Relaxed surfaces of Lu2RuFe3 (P63/mmc)

Miller indices refer to the conventional cell with roughly a = 5.1 Å, c = 8.6 Å. A slab's termination, or an adsorbate's site, needn't be the most stable one. Unless it was free, the lattice is the bulk crystal's, which may come from another functional.

A (10-10) slab (18 Fe, 12 Lu and 6 Ru atoms, net moment 44.1 μB), relaxed in r2SCAN:
36
Lattice="5.1092 0 0 0 8.576 0 0 0 27.0646" pbc="T T F"
Lu 0 4.718 7.562
Lu 0 8.146 7.562
Fe 2.555 6.432 7.767
Fe 1.24 2.144 8.479
Fe 3.869 2.144 8.479
Ru 2.555 0.012 9.08
Ru 2.555 4.276 9.08
Fe 1.228 6.432 9.784
Fe 3.881 6.432 9.784
Lu 0 0.534 10.572
Fe 2.555 2.144 10.619
Lu 0 3.754 10.572
Lu 2.555 4.832 12.044
Fe 0 6.432 12.039
Lu 2.555 8.032 12.044
Fe 1.292 2.144 12.819
Fe 3.817 2.144 12.819
Ru 0 0 13.532
Ru 0 4.288 13.532
Fe 1.292 6.432 14.246
Fe 3.817 6.432 14.246
Lu 2.555 0.544 15.02
Fe 0 2.144 15.026
Lu 2.555 3.744 15.02
Fe 2.555 6.432 16.446
Lu 0 4.822 16.492
Lu 0 8.042 16.492
Fe 1.228 2.144 17.28
Fe 3.881 2.144 17.28
Ru 2.555 4.3 17.985
Ru 2.555 8.564 17.985
Fe 1.24 6.432 18.585
Fe 3.869 6.432 18.585
Fe 2.555 2.144 19.297
Lu 0 0.43 19.503
Lu 0 3.858 19.503

A (10-12) slab (24 Fe, 16 Lu and 8 Ru atoms, net moment 60.7 μB), relaxed in r2SCAN:
48
Lattice="5.1092 0 0 0 12.3231 0 0 0 27.3137" pbc="T T F"
Lu 0 3.541 7.695
Fe 1.241 0.86 8.173
Fe 3.869 0.86 8.173
Lu 2.555 10.443 8.293
Fe 0 6.446 8.643
Ru 2.555 2.813 9.047
Ru 0 8.904 9.168
Fe 0 11.546 9.546
Lu 2.555 7.458 9.586
Fe 1.227 4.828 10.052
Fe 3.882 4.828 10.052
Lu 0 2.12 10.487
Lu 2.555 0.28 10.714
Fe 1.322 9.906 11.038
Fe 3.787 9.906 11.038
Lu 0 7.213 11.478
Fe 2.555 3.227 11.616
Ru 2.555 5.785 12.095
Ru 0 11.929 12.129
Fe 2.555 8.338 12.611
Lu 0 4.344 12.761
Fe 1.294 1.634 13.159
Fe 3.815 1.634 13.159
Lu 2.555 11.242 13.535
Lu 0 9.453 13.779
Fe 1.26 6.738 14.154
Fe 3.849 6.738 14.154
Lu 2.555 4.028 14.553
Fe 0 0.034 14.702
Ru 0 2.588 15.219
Ru 2.555 8.767 15.185
Fe 0 5.146 15.697
Lu 2.555 1.16 15.836
Fe 1.232 10.789 16.276
Fe 3.877 10.789 16.276
Lu 0 8.092 16.6
Lu 2.555 6.252 16.827
Fe 1.327 3.545 17.262
Fe 3.782 3.545 17.262
Lu 0 0.914 17.728
Fe 2.555 9.15 17.767
Ru 2.555 11.792 18.145
Ru 0 5.559 18.267
Fe 2.555 1.927 18.67
Lu 0 10.253 19.021
Fe 1.314 7.512 19.14
Fe 3.795 7.512 19.14
Lu 2.555 4.832 19.619

A (0001) slab (24 Fe, 16 Lu and 8 Ru atoms, net moment 59.9 μB), relaxed in r2SCAN:
48
Lattice="5.1092 0 0 0 8.8494 0 0 0 32.3919" pbc="T T F"
Ru 0 8.818 7.884
Lu 2.555 1.356 8.07
Lu 0 5.972 8.13
Fe 1.256 3.699 9.747
Fe 3.853 3.699 9.747
Fe 0 1.52 9.768
Fe 2.555 5.906 9.788
Fe 1.297 8.091 9.801
Fe 3.812 8.091 9.801
Lu 2.555 1.49 11.321
Lu 0 5.892 11.333
Ru 0 0.007 11.943
Ru 2.555 4.422 11.873
Lu 0 2.951 12.441
Lu 2.555 7.375 12.454
Fe 2.555 2.942 14.049
Fe 1.271 5.164 14.046
Fe 3.839 5.164 14.046
Fe 1.293 0.749 14.06
Fe 3.817 0.749 14.06
Fe 0 7.354 14.057
Lu 0 2.951 15.649
Lu 2.555 7.373 15.655
Ru 0 0.001 16.201
Ru 2.555 4.424 16.191
Lu 2.555 1.474 16.743
Lu 0 5.901 16.737
Fe 0 1.482 18.343
Fe 1.262 3.676 18.331
Fe 3.847 3.676 18.331
Fe 2.555 5.92 18.335
Fe 1.284 8.11 18.346
Fe 3.825 8.11 18.346
Lu 0 5.899 19.938
Lu 2.555 1.474 19.951
Ru 2.555 4.418 20.449
Ru 0 0.003 20.519
Lu 0 2.934 21.071
Lu 2.555 7.382 21.059
Fe 1.299 0.726 22.645
Fe 3.81 0.726 22.645
Fe 2.555 2.904 22.624
Fe 1.258 5.183 22.591
Fe 3.852 5.183 22.591
Fe 0 7.368 22.604
Lu 0 3.069 24.322
Lu 2.555 7.302 24.262
Ru 2.555 4.456 24.507

A (10-11) slab (36 Fe, 24 Lu and 12 Ru atoms, net moment 90.8 μB), relaxed in r2SCAN:
72
Lattice="9.9825 0 0 -2.6149 9.8781 0 0 0 27.0365" pbc="T T F"
Ru 3.683 0.976 7.935
Fe 1.31 0.35 8.104
Lu 6.903 4.42 8.069
Lu 5.6 9.449 8.061
Fe -0.168 5.243 8.186
Lu 1.991 3.156 8.56
Lu 0.668 8.119 8.559
Fe 5.565 0.095 9.328
Fe 4.887 2.665 9.334
Fe 4.292 5.082 9.357
Fe 3.622 7.586 9.355
Ru 7.351 1.931 9.588
Ru 6.045 6.896 9.593
Fe -0.101 1.274 9.861
Fe -0.78 3.756 9.879
Fe -1.438 6.231 9.882
Fe -2.076 8.724 9.851
Lu 2.849 0.754 10.522
Lu 1.529 5.692 10.482
Lu 6.531 4.37 11.149
Lu 5.225 9.312 11.136
Fe 3.567 3.606 11.213
Fe 2.267 8.509 11.213
Ru 1.073 2.932 11.512
Ru -0.236 7.863 11.512
Fe 8.561 2.259 11.881
Fe 7.253 7.21 11.888
Lu 5.609 1.484 11.976
Lu 4.292 6.422 11.972
Lu 0.605 0.16 12.611
Lu -0.704 5.099 12.614
Fe 2.9 2.08 13.195
Fe 2.24 4.576 13.192
Fe 1.596 7.011 13.189
Fe 0.936 9.506 13.193
Ru 4.75 3.9 13.52
Ru 3.447 8.841 13.516
Fe 7.913 0.783 13.842
Fe 7.262 3.235 13.844
Fe 6.602 5.73 13.847
Fe 5.958 8.165 13.845
Lu 0.225 2.703 14.426
Lu -1.081 7.642 14.422
Lu 5.203 1.379 15.06
Fe 0.945 5.531 15.148
Lu 3.906 6.318 15.065
Fe 2.252 0.603 15.156
Ru 8.434 4.878 15.524
Ru 7.125 9.809 15.524
Fe 5.931 4.231 15.823
Fe 4.631 9.134 15.823
Lu 2.973 3.429 15.9
Lu 1.666 8.371 15.887
Lu 7.964 2.108 16.514
Lu 6.669 7.049 16.554
Fe 0.931 1.589 17.175
Fe 0.292 4.017 17.185
Fe -0.347 6.51 17.154
Fe -1.005 8.984 17.157
Ru 3.462 0.931 17.448
Ru 2.153 5.845 17.443
Fe 5.926 0.197 17.703
Fe 5.248 2.767 17.708
Fe 4.576 5.154 17.681
Fe 3.906 7.658 17.68
Lu 7.529 4.621 18.478
Lu 6.206 9.584 18.477
Fe -0.48 2.512 18.932
Fe -1.617 7.497 18.851
Lu 2.598 3.292 18.975
Lu 1.295 8.321 18.968
Ru 7.13 1.886 19.101
